Relaxed structures from a DFT study of these cases:
- tricarbonyl(trimethylenemethane)ruthenium adsorbed on a full inhibitor layer of 1-hexyne (bound by BuCCH → C6H9* + ½ H2; 6.1 per nm²) on bare Cu(111)
- the reaction Ru(tmm)(CO)3 → Ru(tmm)(CO)2* + CO* (Ru(tmm)(CO)3 = tricarbonyl(trimethylenemethane)ruthenium) at a full inhibitor layer of 1-hexyne (bound by BuCCH → C6H9* + ½ H2; 6.1 per nm²) on bare Cu(111)
- the reaction Ru(tmm)(CO)3 → Ru(CO)3* + tmm* (Ru(tmm)(CO)3 = tricarbonyl(trimethylenemethane)ruthenium) at a full inhibitor layer of 1-hexyne (bound by BuCCH → C6H9* + ½ H2; 6.1 per nm²) on bare Cu(111)
- tricarbonyl(trimethylenemethane)ruthenium adsorbed on a full inhibitor layer of 1-hexyne (bound by BuCCH → C6H9* + ½ H2; 6.1 per nm²), less one molecule per cell, on bare Cu(111)
- the reaction Ru(tmm)(CO)3 → Ru(tmm)(CO)2* + CO* (Ru(tmm)(CO)3 = tricarbonyl(trimethylenemethane)ruthenium) at a full inhibitor layer of 1-hexyne (bound by BuCCH → C6H9* + ½ H2; 6.1 per nm²), less one molecule per cell, on bare Cu(111)

They can include metastable forms and reference structures, such as a clean host or a free molecule. Learned potentials proposed many of the starting structures, and made any amorphous part.

A slab (C61Cu108H87O3Ru), relaxed in r2SCAN+rVV10 with the first 54 atoms held:
260
Lattice="13.0813 0 0 -6.5407 11.3288 0 0 0 32.5" pbc="T T F"
Cu 2.907 0 6
Cu 7.267 0 6
Cu 11.628 0 6
Cu 0.727 1.259 6
Cu 5.087 1.259 6
Cu 9.448 1.259 6
Cu -1.454 2.518 6
Cu 2.907 2.518 6
Cu 7.267 2.518 6
Cu 0.727 3.776 6
Cu 5.087 3.776 6
Cu 9.448 3.776 6
Cu -1.454 5.035 6
Cu 2.907 5.035 6
Cu 7.267 5.035 6
Cu -3.634 6.294 6
Cu 0.727 6.294 6
Cu 5.087 6.294 6
Cu -1.454 7.553 6
Cu 2.907 7.553 6
Cu 7.267 7.553 6
Cu -3.634 8.811 6
Cu 0.727 8.811 6
Cu 5.087 8.811 6
Cu -5.814 10.07 6
Cu -1.453 10.07 6
Cu 2.907 10.07 6
Cu 1.454 0 8.056
Cu 5.814 0 8.056
Cu 10.174 0 8.056
Cu -0.727 1.259 8.056
Cu 3.634 1.259 8.056
Cu 7.994 1.259 8.056
Cu 1.454 2.518 8.056
Cu 5.814 2.518 8.056
Cu 10.174 2.518 8.056
Cu -0.727 3.776 8.056
Cu 3.634 3.776 8.056
Cu 7.994 3.776 8.056
Cu -2.907 5.035 8.056
Cu 1.454 5.035 8.056
Cu 5.814 5.035 8.056
Cu -0.727 6.294 8.056
Cu 3.634 6.294 8.056
Cu 7.994 6.294 8.056
Cu -2.907 7.553 8.056
Cu 1.454 7.553 8.056
Cu 5.814 7.553 8.056
Cu -5.087 8.811 8.056
Cu -0.727 8.811 8.056
Cu 3.634 8.811 8.056
Cu -2.907 10.07 8.056
Cu 1.454 10.07 8.056
Cu 5.814 10.07 8.056
Cu 2.175 1.253 10.068
Cu 6.536 1.253 10.068
Cu 10.896 1.252 10.068
Cu 0 2.509 10.126
Cu 4.361 2.509 10.126
Cu 8.721 2.508 10.126
Cu 2.172 3.763 10.125
Cu 6.533 3.763 10.126
Cu 10.893 3.762 10.126
Cu -0.005 5.029 10.068
Cu 4.356 5.029 10.068
Cu 8.716 5.029 10.068
Cu -2.18 6.284 10.125
Cu 2.181 6.285 10.126
Cu 6.541 6.285 10.126
Cu -0.007 7.538 10.124
Cu 4.353 7.539 10.126
Cu 8.713 7.539 10.125
Cu -2.185 8.805 10.068
Cu 2.175 8.805 10.068
Cu 6.536 8.805 10.068
Cu -4.36 10.061 10.126
Cu 0 10.061 10.125
Cu 4.361 10.061 10.126
Cu -2.188 11.315 10.126
Cu 2.173 11.315 10.125
Cu 6.533 11.315 10.125
Cu 2.902 0.001 12.173
Cu 7.263 -0.001 12.171
Cu 11.623 0 12.173
Cu 0.729 1.248 12.15
Cu 5.091 1.249 12.151
Cu 9.452 1.248 12.152
Cu -1.449 2.515 12.152
Cu 2.913 2.516 12.151
Cu 7.273 2.516 12.152
Cu 0.722 3.777 12.174
Cu 5.083 3.778 12.174
Cu 9.442 3.777 12.174
Cu -1.45 5.023 12.15
Cu 2.911 5.025 12.151
Cu 7.272 5.025 12.152
Cu -3.628 6.292 12.151
Cu 0.733 6.291 12.151
Cu 5.093 6.292 12.151
Cu -1.457 7.55 12.169
Cu 2.903 7.553 12.173
Cu 7.263 7.553 12.173
Cu -3.63 8.801 12.151
Cu 0.731 8.8 12.151
Cu 5.092 8.801 12.152
Cu -5.808 10.068 12.152
Cu -1.448 10.069 12.151
Cu 2.913 10.068 12.151
C 2.256 1.138 13.595
C 6.622 1.133 13.595
C 10.98 1.134 13.597
C 0.077 4.913 13.596
C 4.438 4.914 13.597
C 8.8 4.914 13.598
C -2.097 8.682 13.593
C 2.258 8.688 13.597
C 6.621 8.687 13.598
C 6.344 1.849 14.571
C 10.706 1.838 14.583
C 1.971 1.851 14.571
C -0.206 5.621 14.577
C 4.161 5.622 14.579
C 8.531 5.616 14.587
C -2.378 9.405 14.563
C 1.98 9.396 14.579
C 6.348 9.39 14.584
H -2.231 11.181 15.646
C 1.639 2.633 15.744
C 6.012 2.634 15.741
H 4.932 2.836 15.741
H 2.11 3.623 15.661
H 6.492 3.62 15.661
H 10.857 3.605 15.679
C -0.541 6.406 15.747
H -1.622 6.604 15.745
H -0.064 7.393 15.666
H 4.306 7.393 15.669
H 8.694 7.38 15.686
C -2.71 10.196 15.73
C 1.647 10.181 15.749
H -3.791 10.397 15.729
H 2.122 11.168 15.667
H 6.5 11.159 15.677
C 10.376 2.619 15.757
H 0.557 2.825 15.751
H 9.296 2.822 15.758
C 3.83 6.406 15.751
C 8.207 6.397 15.762
H 2.749 6.604 15.753
H 7.128 6.606 15.765
C 6.021 10.173 15.758
H 0.566 10.378 15.751
H 4.941 10.373 15.763
H 3.15 1.797 17.035
C 2.065 1.946 17.048
C 6.421 1.946 17.05
H -1.216 9.357 17.042
C -2.301 9.513 17.041
H 1.625 0.943 17.082
H 5.982 0.942 17.078
H 10.343 0.925 17.092
H 7.507 1.797 17.053
H 11.872 1.776 17.066
C 10.786 1.928 17.064
H -0.575 4.72 17.092
H 3.806 4.717 17.091
H 8.161 4.703 17.096
H 9.698 5.538 17.066
H 0.955 5.567 17.057
H 5.331 5.573 17.059
C -0.13 5.722 17.057
C 4.245 5.72 17.06
C 8.614 5.701 17.068
H -2.746 8.512 17.076
H 1.624 8.494 17.093
H 5.991 8.484 17.1
H 7.523 9.329 17.06
H 3.148 9.352 17.061
C 2.062 9.498 17.06
C 6.437 9.485 17.065
H 2.092 3.733 18.243
H 6.434 3.731 18.249
H -3.802 10.46 18.248
H -2.273 11.304 18.23
H 2.069 11.291 18.247
C 1.663 2.726 18.291
C 5.997 2.726 18.285
C 10.366 2.708 18.301
H 0.575 2.869 18.293
H 4.911 2.877 18.259
H 9.28 2.857 18.283
H 10.802 3.713 18.262
C -0.543 6.51 18.291
C 3.826 6.503 18.296
C 8.207 6.485 18.307
H 2.739 6.648 18.279
H -1.627 6.672 18.272
H 7.124 6.653 18.286
H -0.096 7.51 18.252
H 4.258 7.509 18.253
H 8.661 7.482 18.273
C -2.717 10.302 18.272
C 1.64 10.284 18.293
C 6.029 10.272 18.302
H 0.553 10.426 18.275
H 4.943 10.424 18.289
H 6.468 11.275 18.257
H 3.18 1.91 19.613
C 2.095 2.043 19.582
C 6.389 2.041 19.586
C 10.768 2.024 19.6
H 0.931 5.66 19.645
C -0.15 5.819 19.59
C 4.233 5.822 19.596
C 8.591 5.786 19.604
H -2.786 8.627 19.649
H -1.246 9.478 19.642
C -2.329 9.617 19.574
C 2.048 9.609 19.596
C 6.437 9.59 19.602
H 5.94 1.046 19.658
H 10.322 1.028 19.676
H 1.643 1.051 19.673
H 7.473 1.915 19.657
H 11.853 1.905 19.669
H -0.625 4.837 19.67
H 3.783 4.829 19.679
H 8.123 4.799 19.674
H 9.674 5.64 19.671
H 5.318 5.693 19.651
H 1.601 8.614 19.681
H 5.98 8.6 19.687
H 3.133 9.484 19.653
H 7.521 9.456 19.654
H -2.646 10.194 20.445
H 1.802 2.624 20.458
H 6.068 2.617 20.456
H 10.442 2.6 20.469
H -0.446 6.408 20.461
H 3.921 6.404 20.466
H 8.278 6.365 20.477
H 1.732 10.193 20.463
H 6.131 10.175 20.472
O -0.17 3.458 22.125
O -2.491 7.506 22.142
O 8.238 3.481 22.198
C -1.052 3.979 22.633
C -2.486 6.479 22.647
C 9.139 3.992 22.684
Ru -2.477 4.819 23.595
C -1.233 5.517 25.323
C 10.632 3.432 25.357
H -0.287 4.998 25.42
C 9.436 5.527 25.372
H -1.199 6.593 25.432
H -1.531 2.867 25.455
H 9.714 2.876 25.492
H 8.491 5.017 25.507
H -3.665 6.604 25.482
C -2.436 4.827 25.674

A slab (C61Cu108H87O3Ru), relaxed in r2SCAN+rVV10 with the first 54 atoms held:
260
Lattice="13.0813 0 0 -6.5407 11.3288 0 0 0 32.5" pbc="T T F"
Cu 2.907 0 6
Cu 7.267 0 6
Cu 11.628 0 6
Cu 0.727 1.259 6
Cu 5.087 1.259 6
Cu 9.448 1.259 6
Cu -1.454 2.518 6
Cu 2.907 2.518 6
Cu 7.267 2.518 6
Cu 0.727 3.776 6
Cu 5.087 3.776 6
Cu 9.448 3.776 6
Cu -1.454 5.035 6
Cu 2.907 5.035 6
Cu 7.267 5.035 6
Cu -3.634 6.294 6
Cu 0.727 6.294 6
Cu 5.087 6.294 6
Cu -1.454 7.553 6
Cu 2.907 7.553 6
Cu 7.267 7.553 6
Cu -3.634 8.811 6
Cu 0.727 8.811 6
Cu 5.087 8.811 6
Cu -5.814 10.07 6
Cu -1.453 10.07 6
Cu 2.907 10.07 6
Cu 1.454 0 8.056
Cu 5.814 0 8.056
Cu 10.174 0 8.056
Cu -0.727 1.259 8.056
Cu 3.634 1.259 8.056
Cu 7.994 1.259 8.056
Cu 1.454 2.518 8.056
Cu 5.814 2.518 8.056
Cu 10.174 2.518 8.056
Cu -0.727 3.776 8.056
Cu 3.634 3.776 8.056
Cu 7.994 3.776 8.056
Cu -2.907 5.035 8.056
Cu 1.454 5.035 8.056
Cu 5.814 5.035 8.056
Cu -0.727 6.294 8.056
Cu 3.634 6.294 8.056
Cu 7.994 6.294 8.056
Cu -2.907 7.553 8.056
Cu 1.454 7.553 8.056
Cu 5.814 7.553 8.056
Cu -5.087 8.811 8.056
Cu -0.727 8.811 8.056
Cu 3.634 8.811 8.056
Cu -2.907 10.07 8.056
Cu 1.454 10.07 8.056
Cu 5.814 10.07 8.056
Cu 2.175 1.252 10.068
Cu 6.536 1.252 10.068
Cu 10.896 1.252 10.068
Cu 0 2.508 10.126
Cu 4.361 2.509 10.126
Cu 8.721 2.508 10.126
Cu 2.172 3.762 10.126
Cu 6.533 3.762 10.126
Cu 10.893 3.761 10.126
Cu -0.005 5.028 10.068
Cu 4.355 5.028 10.068
Cu 8.716 5.028 10.068
Cu -2.179 6.284 10.125
Cu 2.181 6.285 10.126
Cu 6.541 6.285 10.126
Cu -0.007 7.538 10.125
Cu 4.353 7.538 10.126
Cu 8.713 7.538 10.126
Cu -2.185 8.804 10.068
Cu 2.175 8.804 10.068
Cu 6.536 8.804 10.068
Cu -4.36 10.061 10.126
Cu 0.001 10.061 10.126
Cu 4.361 10.061 10.126
Cu -2.188 11.314 10.126
Cu 2.173 11.314 10.126
Cu 6.533 11.314 10.126
Cu 2.9 0.001 12.174
Cu 11.621 -0.001 12.174
Cu 0.726 1.248 12.15
Cu 5.088 1.248 12.151
Cu 9.447 1.248 12.151
Cu 2.91 2.511 12.151
Cu 7.27 2.512 12.152
Cu 11.63 2.509 12.152
Cu 0.72 3.776 12.175
Cu 5.081 3.777 12.175
Cu 9.441 3.776 12.175
Cu -1.453 5.022 12.15
Cu 2.907 5.024 12.151
Cu 7.268 5.024 12.151
Cu -3.63 6.286 12.151
Cu 0.731 6.286 12.151
Cu 5.09 6.287 12.152
Cu -1.459 7.55 12.17
Cu 2.901 7.553 12.175
Cu 7.261 7.552 12.174
Cu -3.634 8.8 12.151
Cu 0.728 8.799 12.15
Cu 5.088 8.8 12.151
Cu -5.811 10.063 12.152
Cu -1.45 10.064 12.151
Cu 2.911 10.063 12.152
Cu 0.721 11.328 12.172
C 2.25 1.132 13.597
C 6.616 1.128 13.598
C 10.972 1.129 13.6
C 0.072 4.908 13.599
C 4.43 4.909 13.601
C 8.793 4.908 13.601
C -2.104 8.677 13.595
C 2.252 8.684 13.601
C 6.614 8.683 13.6
C 1.89 1.804 14.578
C 6.271 1.805 14.58
C 10.617 1.788 14.59
C -0.277 5.58 14.583
C 4.079 5.573 14.589
C 8.445 5.569 14.592
C 1.902 9.348 14.589
C 6.268 9.347 14.591
C -2.462 9.357 14.571
H 0.399 2.694 15.73
H 4.792 2.73 15.718
H 9.121 2.677 15.735
H 10.641 3.539 15.721
H 1.916 3.56 15.7
H 6.333 3.555 15.711
H -1.759 6.506 15.717
H 2.59 6.477 15.732
H 6.954 6.455 15.746
H -0.22 7.333 15.71
H 4.119 7.324 15.719
H 8.47 7.324 15.716
C -2.866 10.109 15.74
H 0.41 10.242 15.736
H -3.952 10.271 15.704
H 4.785 10.251 15.74
H -2.421 11.113 15.693
H 1.929 11.105 15.71
H 6.312 11.099 15.718
C 1.488 2.55 15.752
C 10.209 2.529 15.766
C 5.877 2.556 15.753
C -0.675 6.333 15.754
C 3.677 6.318 15.764
C 8.044 6.312 15.768
C 1.499 10.095 15.763
C 5.872 10.093 15.767
H 10.192 0.824 17.088
H 1.484 0.85 17.079
H 5.812 0.851 17.074
H 2.995 1.73 17.058
H 7.343 1.697 17.083
H 11.701 1.709 17.092
C 10.613 1.836 17.074
C 1.907 1.861 17.057
C 6.258 1.853 17.062
H -0.747 4.637 17.085
H 3.638 4.616 17.087
H 8.047 4.611 17.094
H 0.79 5.471 17.084
H 5.159 5.48 17.089
H 9.551 5.505 17.085
C -0.294 5.635 17.066
C 4.072 5.622 17.073
C 8.461 5.626 17.075
H -2.916 8.412 17.069
H 1.489 8.398 17.094
H 5.839 8.395 17.096
H -1.39 9.267 17.07
H 2.996 9.285 17.089
H 7.361 9.256 17.084
C -2.476 9.415 17.051
C 1.907 9.41 17.074
C 6.275 9.4 17.075
H -4 10.344 18.246
C 1.478 2.627 18.3
C 5.821 2.626 18.298
C 10.16 2.6 18.31
H 9.071 2.722 18.281
H 0.389 2.755 18.291
H 4.738 2.787 18.257
H 1.895 3.64 18.263
H 6.269 3.626 18.277
H 10.572 3.615 18.28
C -0.719 6.418 18.299
C 3.632 6.392 18.309
C 8.012 6.389 18.313
H 2.545 6.531 18.28
H 6.923 6.514 18.283
H -1.8 6.595 18.263
H -0.256 7.411 18.276
H 4.059 7.401 18.279
H 8.427 7.403 18.286
C -2.915 10.192 18.284
C 1.457 10.18 18.307
C 5.844 10.175 18.312
H 0.368 10.306 18.276
H 4.758 10.321 18.286
H -2.476 11.196 18.255
H 1.872 11.194 18.273
H 6.277 11.182 18.278
H 2.992 1.824 19.634
C 1.905 1.943 19.592
C 6.188 1.925 19.599
C 10.565 1.919 19.61
C -0.36 5.71 19.598
C 4.027 5.705 19.609
C 8.412 5.701 19.611
H -2.992 8.506 19.648
C -2.539 9.499 19.585
C 1.859 9.503 19.61
C 6.241 9.489 19.611
H 1.467 0.944 19.673
H 5.733 0.932 19.653
H 10.143 0.912 19.677
H 7.27 1.794 19.687
H 11.652 1.825 19.688
H -0.848 4.733 19.661
H 3.583 4.708 19.68
H 7.987 4.696 19.671
H 0.718 5.537 19.673
H 5.112 5.582 19.677
H 9.5 5.602 19.687
H 1.426 8.501 19.684
H 5.794 8.493 19.683
H -1.456 9.366 19.665
H 2.945 9.394 19.679
H 7.326 9.365 19.677
H 1.595 2.514 20.469
H 5.854 2.495 20.468
H 10.217 2.482 20.479
H -0.664 6.295 20.469
H 3.701 6.278 20.48
H 8.067 6.262 20.483
H -2.87 10.068 20.456
H 1.524 10.077 20.478
H 5.917 10.064 20.482
O -0.395 3.364 22.118
O 8.014 3.4 22.192
O -2.699 7.416 22.184
C -1.276 3.88 22.634
C 8.917 3.901 22.684
C -2.7 6.385 22.68
Ru -2.698 4.712 23.607
C 10.403 3.301 25.346
C -1.455 5.38 25.346
H 11.318 2.73 25.436
H -0.511 4.856 25.436
C 9.215 5.4 25.391
H 9.481 2.746 25.47
H 8.267 4.892 25.516
H -1.416 6.455 25.471
H 9.199 6.475 25.516
C -2.66 4.69 25.685

A slab (C55Cu108H78O3Ru), relaxed in r2SCAN+rVV10 with the first 54 atoms held:
245
Lattice="13.0813 0 0 -6.5407 11.3288 0 0 0 30" pbc="T T F"
Cu 2.907 0 6
Cu 7.267 0 6
Cu 11.628 0 6
Cu 0.727 1.259 6
Cu 5.087 1.259 6
Cu 9.448 1.259 6
Cu -1.454 2.518 6
Cu 2.907 2.518 6
Cu 7.267 2.518 6
Cu 0.727 3.776 6
Cu 5.087 3.776 6
Cu 9.448 3.776 6
Cu -1.454 5.035 6
Cu 2.907 5.035 6
Cu 7.267 5.035 6
Cu -3.634 6.294 6
Cu 0.727 6.294 6
Cu 5.087 6.294 6
Cu -1.454 7.553 6
Cu 2.907 7.553 6
Cu 7.267 7.553 6
Cu -3.634 8.811 6
Cu 0.727 8.811 6
Cu 5.087 8.811 6
Cu -5.814 10.07 6
Cu -1.453 10.07 6
Cu 2.907 10.07 6
Cu 1.454 0 8.056
Cu 5.814 0 8.056
Cu 10.174 0 8.056
Cu -0.727 1.259 8.056
Cu 3.634 1.259 8.056
Cu 7.994 1.259 8.056
Cu 1.454 2.518 8.056
Cu 5.814 2.518 8.056
Cu 10.174 2.518 8.056
Cu -0.727 3.776 8.056
Cu 3.634 3.776 8.056
Cu 7.994 3.776 8.056
Cu -2.907 5.035 8.056
Cu 1.454 5.035 8.056
Cu 5.814 5.035 8.056
Cu -0.727 6.294 8.056
Cu 3.634 6.294 8.056
Cu 7.994 6.294 8.056
Cu -2.907 7.553 8.056
Cu 1.454 7.553 8.056
Cu 5.814 7.553 8.056
Cu -5.087 8.811 8.056
Cu -0.727 8.811 8.056
Cu 3.634 8.811 8.056
Cu -2.907 10.07 8.056
Cu 1.454 10.07 8.056
Cu 5.814 10.07 8.056
Cu 2.182 1.252 10.075
Cu 6.539 1.252 10.071
Cu 10.895 1.25 10.051
Cu 0.008 2.499 10.11
Cu 4.355 2.502 10.13
Cu 8.701 2.524 10.099
Cu 2.173 3.766 10.13
Cu 6.526 3.766 10.131
Cu 10.882 3.781 10.114
Cu -0.005 5.021 10.068
Cu 4.355 5.029 10.069
Cu 8.716 5.034 10.074
Cu -2.184 6.282 10.134
Cu 2.173 6.28 10.137
Cu 6.534 6.281 10.128
Cu -0.009 7.542 10.137
Cu 4.345 7.541 10.137
Cu 8.71 7.542 10.13
Cu -2.182 8.801 10.071
Cu 2.173 8.798 10.072
Cu 6.535 8.806 10.072
Cu 4.351 10.041 10.109
Cu -4.364 10.052 10.132
Cu -0.002 10.052 10.139
Cu -6.526 11.315 10.101
Cu -2.187 11.317 10.127
Cu 2.159 11.307 10.109
Cu 11.62 0.03 12.066
Cu 9.475 1.271 12.067
Cu 11.607 2.485 12.093
Cu 2.893 0.01 12.161
Cu 7.269 0.011 12.176
Cu 0.701 1.249 12.195
Cu 5.111 1.251 12.168
Cu 2.917 2.525 12.16
Cu 7.285 2.532 12.158
Cu 0.703 3.754 12.156
Cu 5.072 3.789 12.167
Cu 9.449 3.755 12.19
Cu -1.454 5.005 12.174
Cu 2.915 5.029 12.173
Cu 7.283 5.027 12.162
Cu -3.628 6.306 12.156
Cu 0.715 6.281 12.157
Cu 5.092 6.313 12.155
Cu -1.464 7.562 12.183
Cu 2.88 7.567 12.189
Cu 7.248 7.566 12.167
Cu -3.619 8.806 12.169
Cu 0.756 8.798 12.192
Cu 5.094 8.817 12.174
Cu -5.812 10.092 12.16
Cu -1.438 10.084 12.156
Cu 2.933 10.117 12.151
C 2.1 1.247 13.582
C 6.519 1.23 13.596
C -0.109 5.005 13.582
C 4.321 5.017 13.588
C 8.695 4.996 13.579
C -2.235 8.811 13.592
C 2.187 8.816 13.618
C 6.516 8.776 13.593
C 2.672 1.803 14.538
C 9.079 5.679 14.547
H 9.648 0.797 14.56
C 6.916 1.88 14.579
C 4.758 5.629 14.579
C -1.791 9.409 14.588
C 6.905 9.43 14.577
C 2.593 9.482 14.589
H 4.634 11.275 14.573
C 0.478 5.21 14.654
H -0.713 2.128 15.132
H 10.811 2.93 15.065
C 10.332 0.239 15.213
H 4.369 2.277 15.643
H -2.524 6.645 15.643
C 3.277 2.391 15.713
C 11.493 2.396 15.735
H 8.423 2.836 15.659
H 3.104 3.474 15.695
H 2.07 6.039 15.681
C -3.592 6.406 15.728
H 6.334 6.415 15.684
H -4.108 7.378 15.738
H -4.648 10.237 15.727
C 3.075 10.298 15.689
H -1.533 11.148 15.697
H -6.109 11.189 15.691
C 7.352 2.606 15.752
H 6.852 3.586 15.761
C 5.241 6.311 15.76
H 4.855 7.341 15.755
H -0.192 10.029 15.763
C -1.292 10.078 15.77
C -5.745 10.154 15.753
C 1.127 5.521 15.905
H -0.051 7.278 16.249
C 10.827 1.155 16.322
H 3.75 9.706 16.322
H 2.23 10.58 16.333
H 1.386 4.596 16.438
H -1.261 3.093 16.506
C 0.24 6.385 16.812
H 11.532 0.613 16.968
H 7.605 0.899 17.046
H 9.985 1.443 16.966
H 1.662 1.816 17.023
C 2.757 1.783 17.023
H 9.789 4.712 17.028
H 8.155 5.344 17.045
C 9.209 5.642 17.029
H -0.676 5.823 17.02
H 3.032 0.722 17.053
H 6.016 1.619 17.124
C 7.081 1.861 17.064
H 5.256 4.588 17.062
H 3.774 5.512 17.127
C 4.863 5.611 17.072
H -1.574 8.441 17.146
H 7.259 8.48 17.11
H 5.789 9.429 17.068
H -2.932 9.536 17.064
C -1.836 9.5 17.082
C 6.882 9.508 17.067
H 2.72 7.608 17.197
H 1.478 8.796 17.556
C 1.959 7.889 17.928
C 0.928 6.785 18.115
H 4.383 2.578 18.189
H 8.563 2.902 18.221
H -4.091 7.412 18.231
H -1.603 11.288 18.248
C 3.292 2.493 18.259
C 7.498 2.654 18.293
H 2.917 3.523 18.274
H 6.971 3.615 18.297
C 5.368 6.352 18.301
H 6.462 6.417 18.262
C -3.554 6.456 18.276
H -2.49 6.714 18.283
H 5.007 7.385 18.271
C -1.316 10.233 18.309
H -0.22 10.223 18.302
C -5.74 10.279 18.296
H -4.649 10.379 18.271
H -6.132 11.302 18.25
O 0.031 3.552 18.497
H 1.402 5.902 18.561
H 0.171 7.119 18.835
H 2.467 8.132 18.865
H 3.328 0.773 19.583
H 7.768 0.964 19.628
C 2.923 1.788 19.558
C 7.224 1.913 19.595
C -0.127 3.68 19.623
H 8.115 5.449 19.585
C 4.93 5.695 19.603
C 9.173 5.725 19.563
H -2.917 9.633 19.649
C -1.824 9.631 19.612
C 6.92 9.616 19.599
H 1.84 1.707 19.672
H 6.16 1.684 19.702
H 5.287 4.663 19.668
H 9.755 4.804 19.66
H 3.839 5.667 19.676
H -1.5 8.594 19.719
H 7.308 8.595 19.665
H 5.83 9.556 19.677
H 3.313 2.322 20.426
H 9.377 6.342 20.441
H 7.527 2.503 20.463
H 5.308 6.235 20.474
H -5.793 10.167 20.467
H -1.459 10.182 20.481
H 10.388 2.315 20.648
H 12.444 0.987 20.951
C 10.643 2.861 21.549
Ru -0.392 3.779 21.509
C -0.917 5.616 21.606
O -1.242 6.71 21.69
C -0.429 1.562 21.846
H 9.879 3.525 21.934
C 1.439 4.089 21.967
O 2.53 4.264 22.264
H 0.385 1.202 22.464
C 11.587 2.291 22.459
C -1.104 3.145 23.538
H -1.842 3.81 23.969
H -0.311 2.82 24.199
